Relaxed surfaces of SeTeBe2 (Pna21)

Miller indices refer to the conventional cell with roughly a = 6.6 Å, b = 7.6 Å, c = 6.3 Å. A slab's termination, or an adsorbate's site, needn't be the most stable one. Unless it was free, the lattice is the bulk crystal's, which may come from another functional.

A (010) slab (16 Be, 8 Se and 8 Te atoms), relaxed in r2SCAN:
32
Lattice="6.2969 0 0 0 6.6028 0 0 0 27.808" pbc="T T F"
Te 6.294 3.813 7.057
Se 3.175 6.126 7.187
Be 2.225 4.277 7.632
Be 5.229 5.811 7.746
Be 2.297 0.444 9
Se 0.023 0.522 9.123
Te 3.176 2.707 9.137
Be 5.631 2.704 9.148
Se 0.025 3.816 11.013
Be 5.62 5.964 10.956
Te 3.173 6.031 11.06
Be 2.289 3.766 11.157
Be 5.438 2.84 12.835
Te 0.029 0.58 12.949
Se 3.176 2.785 12.961
Be 2.471 0.645 13.054
Be 2.471 3.946 14.754
Se 3.176 6.086 14.847
Te 0.029 3.881 14.859
Be 5.438 6.141 14.973
Be 2.289 0.465 16.651
Te 3.173 2.73 16.748
Se 0.025 0.515 16.795
Be 5.62 2.663 16.852
Se 0.023 3.824 18.685
Te 3.176 6.008 18.671
Be 5.631 6.006 18.66
Be 2.297 3.745 18.808
Be 5.229 2.509 20.062
Be 2.225 0.976 20.176
Se 3.175 2.825 20.621
Te 6.294 0.511 20.751

A (110) slab (24 Be, 12 Se and 12 Te atoms), relaxed in r2SCAN with the first 16 atoms held:
48
Lattice="6.2969 0 0 0 10.0882 0 0 0 28.3863" pbc="T T F"
Te 0 1.806 12.141
Be 2.441 1.934 12.122
Be 5.59 9.586 12.528
Te 3.148 9.713 12.509
Te 0 5.421 13.378
Be 2.441 5.385 13.501
Se 3.145 3.266 13.802
Be 5.408 3.215 13.91
Be 2.26 8.87 14.617
Se 6.294 8.985 14.582
Be 5.408 6.971 15.025
Se 3.145 6.856 15.06
Be 2.26 2.538 15.732
Se 6.294 2.487 15.84
Be 5.59 0.368 16.141
Te 3.148 0.332 16.264
Te 6.264 7.614 6.975
Te 3.125 5.26 7.367
Be 2.192 7.415 7.673
Be 5.357 5.694 7.969
Te 6.264 1.166 8.201
Se 3.164 9.028 8.804
Be 5.496 9.027 8.821
Be 2.168 0.894 8.933
Be 2.274 4.555 9.537
Se 6.293 4.653 9.628
Se 3.14 2.518 10.05
Be 5.436 2.577 9.976
Be 2.256 8.288 10.77
Se 6.294 8.267 10.824
Be 5.594 6.15 11.17
Te 3.149 6.078 11.258
Te 6.295 6.143 17.118
Be 2.447 6.266 17.113
Be 5.583 3.839 17.492
Te 3.14 3.956 17.509
Te 0.006 9.736 18.416
Be 2.463 9.775 18.536
Se 3.145 7.607 18.824
Be 5.419 7.508 18.949
Be 5.153 1.373 19.572
Se 0.008 3.22 19.59
Be 2.343 3.106 19.691
Se 3.134 1.079 20.114
Be 2.077 6.464 20.37
Be 5.35 4.891 20.662
Se 0.004 6.799 20.852
Te 3.132 4.642 21.439

A (320) slab (48 Be, 24 Se and 24 Te atoms), relaxed in r2SCAN:
96
Lattice="6.2969 0 0 0 26.4189 0 0 0 24.0532" pbc="T T F"
Te 3.148 0.398 6.988
Te 3.165 20.193 7.038
Te 0.036 16.021 7.116
Te 0.013 22.584 7.071
Se 0.011 2.785 7.178
Se 0.028 9.421 7.231
Se 3.174 7.217 7.274
Se 3.194 13.801 7.316
Be 5.358 0.921 7.576
Be 2.062 2.4 7.584
Be 5.229 7.644 7.733
Be 2.075 8.99 7.722
Be 5.393 20.52 7.714
Be 2.248 22.265 7.73
Be 5.263 14.048 7.858
Be 2.261 15.647 7.856
Be 5.641 10.503 9.05
Be 5.632 3.711 9.077
Te 3.19 3.868 9.069
Be 2.313 12.784 9.076
Be 5.466 17.12 9.123
Be 2.317 19.141 9.066
Te 0.033 25.83 9.121
Be 2.487 25.812 9.134
Te 0.037 6.065 9.151
Be 2.486 6.238 9.152
Te 3.187 10.512 9.171
Se 0.037 12.662 9.189
Se 3.181 17.068 9.248
Se 0.037 19.209 9.171
Be 5.458 23.541 9.151
Se 3.181 23.636 9.158
Be 2.296 22.59 10.95
Se 3.181 0.538 11
Be 5.446 0.658 11.031
Be 2.304 2.614 10.992
Se 0.036 2.73 10.997
Te 3.185 20.326 11.021
Be 5.628 20.379 10.975
Se 0.032 22.517 10.98
Se 3.183 7.187 11.108
Te 0.036 9.396 11.142
Be 5.63 13.63 11.137
Te 3.183 13.766 11.133
Te 0.035 15.971 11.119
Be 5.452 7.112 11.198
Be 2.483 9.34 11.236
Be 2.479 16.106 11.185
Be 5.632 3.862 12.817
Te 3.185 3.805 12.911
Se 0.034 6.015 12.945
Be 2.304 6.09 12.855
Be 5.627 23.515 12.868
Te 3.183 23.649 12.934
Te 0.035 25.854 12.92
Be 2.482 25.991 12.916
Be 2.297 12.544 13.022
Te 0.036 19.295 13.032
Se 3.185 10.472 13.056
Be 5.452 10.587 13.061
Se 0.033 12.664 13.054
Be 5.445 17.031 13.103
Se 3.181 17.103 13.073
Be 2.479 19.241 13.079
Se 0.033 22.553 14.805
Se 3.185 0.54 14.864
Te 0.038 2.689 14.882
Be 5.634 6.963 14.901
Te 3.185 7.136 14.903
Te 3.181 13.791 14.933
Be 5.635 13.809 14.92
Se 0.032 15.985 14.895
Be 2.31 16.079 14.902
Se 3.186 20.411 14.882
Be 2.318 22.5 14.93
Be 5.461 0.417 14.978
Be 2.492 2.699 15.003
Te 0.041 9.333 14.984
Be 2.484 9.49 14.977
Be 5.466 20.48 14.988
Be 5.409 23.974 16.197
Be 2.114 25.573 16.195
Be 5.223 4.212 16.331
Be 2.08 5.557 16.32
Be 5.396 17.355 16.323
Be 2.245 19.1 16.339
Be 5.21 10.802 16.469
Be 2.21 12.281 16.477
Se 0.046 25.819 16.737
Se 3.176 3.78 16.822
Se 0.026 5.985 16.779
Se 3.159 10.417 16.875
Te 3.184 23.599 16.937
Te 3.161 17.036 16.982
Te 0.017 19.427 17.015
Te 6.296 12.803 17.065

A (100) slab (16 Be, 8 Se and 8 Te atoms), relaxed in r2SCAN:
32
Lattice="6.2969 0 0 0 7.6272 0 0 0 25.4515" pbc="T T F"
Te 3.107 6.673 6.99
Se 3.143 2.858 7.215
Be 5.299 6.554 7.682
Be 5.157 2.965 7.787
Be 2.376 4.684 8.186
Te 0.056 0.962 8.292
Be 2.549 1.033 8.331
Se 0.029 4.746 8.298
Se 3.18 0.955 10.54
Te 3.173 4.776 10.502
Be 5.61 4.863 10.478
Be 5.435 0.861 10.611
Be 2.302 6.782 11.538
Se 0.034 6.676 11.59
Be 2.485 2.765 11.7
Te 0.039 2.866 11.655
Be 5.634 6.578 13.752
Te 3.187 6.679 13.796
Se 3.183 2.862 13.861
Be 5.45 2.969 13.914
Be 2.286 4.675 14.841
Te 0.024 0.963 14.95
Se 0.031 4.768 14.912
Be 2.461 1.049 14.974
Be 5.697 4.846 17.121
Se 3.178 0.932 17.153
Te 3.205 4.775 17.16
Be 5.525 0.87 17.265
Be 2.009 6.778 17.664
Be 2.151 2.741 17.77
Se 6.291 6.672 18.237
Te 6.256 2.859 18.461

A (210) slab (32 Be, 16 Se and 16 Te atoms), relaxed in r2SCAN with the first 24 atoms held:
64
Lattice="6.2969 0 0 0 16.6221 0 0 0 25.8104" pbc="T T F"
Se 3.145 12.922 10.911
Be 5.408 12.842 10.999
Te 0 15.106 11.154
Be 2.441 15.034 11.26
Be 5.59 2.712 11.594
Te 3.148 2.839 11.614
Te 0 5.03 11.918
Be 2.441 5.157 11.938
Be 5.59 9.457 12.272
Te 3.148 9.385 12.378
Be 2.26 11.649 12.533
Se 6.294 11.568 12.621
Se 3.145 15.97 13.189
Be 5.408 16.089 13.191
Be 2.26 1.402 13.371
Se 6.294 1.521 13.372
Se 3.145 5.923 13.941
Be 5.408 5.842 14.029
Te 0 8.106 14.183
Be 2.441 8.034 14.29
Be 5.59 12.334 14.624
Te 3.148 12.461 14.644
Te 0 14.652 14.947
Be 2.441 14.779 14.968
Se 3.135 13.333 7.108
Se 6.291 15.532 7.285
Be 5.177 13.725 7.606
Be 2.043 15.053 7.739
Se 3.154 3.33 7.853
Te 6.294 5.561 7.95
Be 5.224 3.504 8.418
Te 3.096 9.743 8.384
Be 2.229 5.105 8.618
Te 0.028 12.011 8.833
Be 2.515 12.084 8.858
Be 5.298 9.897 9.068
Be 5.601 16.436 9.198
Te 3.147 16.437 9.328
Be 2.272 2.092 9.466
Se 6.295 1.956 9.556
Be 5.429 6.41 10.076
Se 3.144 6.368 10.161
Be 2.293 8.466 10.273
Se 0 8.489 10.364
Te 3.154 2.391 15.414
Be 5.614 2.393 15.391
Be 2.282 4.682 15.644
Se 0.004 4.57 15.652
Se 3.154 8.995 16.202
Be 5.438 9.041 16.285
Se 6.295 11.129 16.402
Be 2.286 11.073 16.486
Be 2.153 0.791 16.836
Se 3.163 15.503 17.006
Be 5.496 15.504 17.102
Be 5.371 5.764 17.229
Te 6.245 1.174 17.417
Be 2.215 7.504 17.47
Te 3.131 5.374 17.827
Be 5.373 12.405 17.935
Be 2.054 13.972 18.141
Te 6.281 7.739 18.165
Te 3.146 11.931 18.612
Se 6.295 14.179 18.702

A (120) slab (32 Be, 16 Se and 16 Te atoms), relaxed in r2SCAN:
64
Lattice="6.2969 0 0 0 15.2499 0 0 0 25.5266" pbc="T T F"
Te 6.253 3.808 7.082
Te 6.27 7.657 7.075
Se 6.296 11.427 7.195
Se 6.272 15.204 7.198
Be 1.994 15.221 7.687
Be 2.15 3.97 7.761
Be 2.007 11.289 7.793
Be 2.161 7.657 7.857
Be 5.698 13.311 8.209
Be 5.697 1.781 8.33
Te 3.208 1.905 8.297
Be 5.523 9.642 8.252
Te 3.206 13.284 8.298
Be 5.529 5.738 8.377
Se 3.179 5.784 8.373
Se 3.173 9.537 8.375
Se 0.037 1.889 10.52
Se 0.027 5.683 10.522
Be 2.281 5.7 10.475
Be 2.291 1.786 10.611
Te 0.02 9.533 10.585
Be 2.457 9.652 10.562
Te 0.029 13.365 10.586
Be 2.465 13.365 10.696
Be 5.639 3.784 11.51
Be 5.453 0.131 11.595
Se 3.185 0.026 11.668
Te 3.193 3.781 11.662
Be 5.633 7.481 11.704
Te 3.186 7.6 11.663
Se 3.18 11.47 11.668
Be 5.448 11.451 11.792
Be 2.3 11.42 13.735
Be 2.484 0.139 13.823
Te 0.038 0.02 13.864
Te 0.045 3.84 13.865
Be 2.304 7.489 13.932
Se 0.037 7.595 13.859
Se 0.032 11.4 13.858
Be 2.491 3.836 14.017
Be 5.614 9.505 14.831
Be 5.439 5.834 14.915
Te 3.177 9.505 14.941
Te 3.168 13.337 14.942
Se 3.176 1.937 15.005
Se 3.185 5.732 15.006
Be 5.606 13.218 14.965
Be 5.43 1.921 15.052
Be 2.38 1.882 17.149
Se 0.03 1.837 17.154
Te 0.06 5.716 17.23
Be 2.548 5.839 17.197
Te 0.058 9.587 17.228
Se 0.025 13.333 17.152
Be 2.549 9.559 17.317
Be 2.374 13.229 17.275
Be 5.156 11.581 17.734
Be 5.309 15.213 17.67
Be 5.299 3.65 17.766
Be 5.143 7.649 17.839
Se 3.124 7.666 18.329
Se 3.147 11.444 18.332
Te 3.105 3.812 18.444
Te 3.121 15.214 18.452

A (210) slab (64 Be, 32 Se and 32 Te atoms), relaxed in r2SCAN:
128
Lattice="6.2969 0 0 0 33.2442 0 0 0 26.5617" pbc="T T F"
Se 3.167 29.968 7.103
Se 0.027 32.167 7.296
Be 5.209 30.357 7.603
Be 2.076 31.687 7.74
Se 3.192 3.327 7.891
Se 3.173 19.944 7.864
Te 0.034 5.556 7.96
Te 0.023 22.192 7.954
Te 3.166 9.73 8.385
Be 5.229 20.152 8.43
Te 3.128 26.357 8.361
Be 5.262 3.504 8.453
Be 2.261 5.098 8.647
Be 2.249 21.714 8.634
Te 0.015 12.099 8.7
Te 0.059 28.638 8.824
Be 2.547 28.7 8.837
Be 5.396 9.972 9.091
Te 3.126 16.33 9.109
Be 5.323 26.524 9.073
Be 5.639 33.071 9.21
Be 2.252 11.709 9.315
Te 3.185 33.069 9.331
Be 2.31 2.098 9.509
Be 2.371 18.617 9.458
Se 0.034 1.962 9.601
Se 0.039 18.635 9.581
Be 5.326 16.722 9.71
Be 5.465 6.42 10.078
Be 5.451 23.046 10.076
Se 3.18 6.352 10.195
Se 3.168 22.982 10.172
Be 2.311 25.078 10.245
Be 2.317 8.435 10.265
Se 0.037 8.49 10.375
Se 0.022 25.118 10.38
Be 5.455 12.814 10.87
Se 3.179 12.91 10.891
Se 3.184 29.53 10.887
Be 5.445 29.479 10.989
Te 0.033 15.103 11.107
Be 2.491 15.089 11.115
Te 0.036 31.746 11.163
Be 2.483 31.659 11.244
Be 5.619 19.373 11.636
Te 3.176 19.451 11.623
Be 5.629 2.708 11.65
Te 3.181 2.839 11.668
Te 0.034 5.035 11.918
Te 0.028 21.679 11.923
Be 2.478 5.16 12
Be 2.474 21.775 11.965
Te 3.184 9.383 12.348
Be 5.628 9.442 12.305
Te 3.171 26.005 12.335
Be 5.611 26.063 12.318
Be 2.297 11.647 12.543
Be 2.299 28.267 12.517
Se 0.031 11.572 12.565
Se 0.031 28.187 12.599
Se 3.179 15.962 13.122
Be 5.438 16.086 13.163
Se 3.183 32.593 13.186
Be 5.449 32.72 13.202
Be 2.289 1.404 13.398
Se 0.031 1.528 13.44
Be 2.301 18.015 13.36
Se 0.035 18.142 13.375
Be 5.445 5.844 14.019
Se 3.179 5.919 13.996
Se 3.18 22.548 13.962
Be 5.448 22.468 14.045
Te 0.035 8.108 14.214
Te 0.022 24.73 14.227
Be 2.463 24.672 14.244
Be 2.48 8.049 14.257
Be 5.626 12.331 14.562
Te 3.182 12.456 14.644
Be 5.623 28.96 14.597
Te 3.176 29.056 14.639
Te 0.033 14.652 14.894
Be 2.48 14.783 14.912
Te 0.028 31.284 14.939
Be 2.47 31.362 14.925
Be 5.632 19.076 15.317
Be 5.64 2.402 15.447
Te 3.184 18.989 15.399
Te 3.181 2.388 15.454
Be 2.296 21.256 15.573
Se 0.031 4.581 15.671
Be 2.307 4.677 15.691
Se 0.035 21.205 15.675
Se 3.186 9.001 16.186
Se 3.171 25.617 16.182
Be 5.466 9.056 16.296
Be 5.459 25.657 16.317
Se 0.032 11.139 16.367
Se 0.019 27.753 16.39
Be 2.316 11.071 16.483
Be 2.303 27.69 16.486
Be 2.177 0.769 16.852
Se 3.183 15.529 16.96
Se 3.187 32.1 16.98
Be 5.458 15.393 17.052
Be 5.52 32.118 17.104
Be 5.4 5.782 17.247
Te 0.036 17.666 17.231
Be 2.491 17.664 17.352
Te 6.275 1.161 17.453
Be 2.247 7.519 17.471
Be 2.174 24.212 17.488
Be 5.695 22.035 17.725
Te 3.208 22.097 17.738
Te 3.164 5.392 17.862
Be 5.409 12.393 17.915
Be 5.398 29.021 17.928
Be 2.114 13.987 18.109
Be 2.08 30.583 18.132
Te 0.018 7.761 18.177
Te 6.277 24.378 18.201
Te 3.183 11.935 18.602
Te 3.172 28.543 18.608
Se 0.044 14.164 18.671
Se 0.025 30.791 18.698
Be 5.225 19.048 18.821
Be 2.061 20.378 18.959
Se 3.175 18.568 19.266
Se 0.019 20.767 19.459

A (110) slab (48 Be, 24 Se and 24 Te atoms), relaxed in r2SCAN:
96
Lattice="6.2969 0 0 0 20.1763 0 0 0 29.642" pbc="T T F"
Te 6.288 17.697 6.973
Te 3.151 15.346 7.375
Be 2.215 17.5 7.676
Be 5.383 15.781 7.973
Te 6.277 1.157 8.198
Te 0.024 11.209 8.198
Se 3.183 9.051 8.788
Se 3.186 19.113 8.808
Be 5.521 19.111 8.821
Be 2.171 0.881 8.934
Be 2.252 10.97 8.981
Be 5.255 9.387 9.27
Se 0.008 4.681 9.521
Se 0.026 14.735 9.631
Be 2.305 14.652 9.551
Se 3.175 2.507 10.032
Be 5.521 2.651 9.95
Be 5.456 12.667 9.964
Be 2.027 4.367 10.052
Se 3.17 12.634 10.079
Be 2.3 8.34 10.691
Se 0.024 8.247 10.819
Se 0.026 18.342 10.821
Be 2.285 18.376 10.775
Be 5.638 6.076 11.094
Te 3.179 6.101 11.203
Be 5.623 16.227 11.183
Te 3.178 16.172 11.269
Te 0.017 1.8 12.122
Be 2.456 1.918 12.143
Te 0.022 11.89 12.134
Be 2.467 12.02 12.147
Be 5.617 9.58 12.539
Te 3.17 9.702 12.53
Be 5.631 19.669 12.511
Te 3.183 19.795 12.516
Te 0.021 5.433 13.362
Te 0.028 15.505 13.397
Be 2.461 5.396 13.475
Be 2.47 15.47 13.506
Se 3.172 3.276 13.79
Se 3.171 13.351 13.818
Be 5.442 3.219 13.888
Be 5.433 13.292 13.913
Be 2.286 8.872 14.63
Se 0.023 8.986 14.596
Be 2.285 18.953 14.617
Se 0.026 19.072 14.576
Se 3.171 6.855 15.046
Be 5.434 6.969 15.012
Be 5.434 17.064 15.025
Se 3.174 16.946 15.066
Be 2.285 2.549 15.729
Se 0.022 2.49 15.824
Be 2.293 12.622 15.754
Se 0.024 12.566 15.852
Be 5.618 0.371 16.136
Te 3.176 0.337 16.245
Be 5.609 10.445 16.168
Te 3.17 10.409 16.28
Te 0.022 6.139 17.112
Be 2.469 6.261 17.103
Te 0.034 16.222 17.126
Be 2.482 16.348 17.131
Be 5.616 3.821 17.495
Te 3.17 3.951 17.508
Be 5.604 13.923 17.499
Te 3.166 14.042 17.52
Te 0.031 9.74 18.439
Te 0.029 19.846 18.373
Be 2.489 9.765 18.548
Be 2.474 19.79 18.459
Se 3.172 7.595 18.823
Se 3.175 17.675 18.821
Be 5.433 17.642 18.867
Be 5.448 7.501 18.951
Se 0.022 3.207 19.563
Be 5.175 11.474 19.59
Se 0.027 13.335 19.61
Be 2.308 3.174 19.678
Be 2.373 13.19 19.692
Se 3.174 1.106 20.012
Be 5.454 1.189 20.091
Se 3.156 11.16 20.121
Be 2.106 6.454 20.372
Be 5.4 4.871 20.661
Be 5.319 14.96 20.708
Se 0.038 16.904 20.834
Be 2.373 16.907 20.821
Se 0.035 6.79 20.854
Te 3.172 4.633 21.444
Te 3.129 14.684 21.444
Be 2.235 0.06 21.669
Be 5.363 18.518 21.966
Te 0.002 0.495 22.267
Te 3.14 18.32 22.669
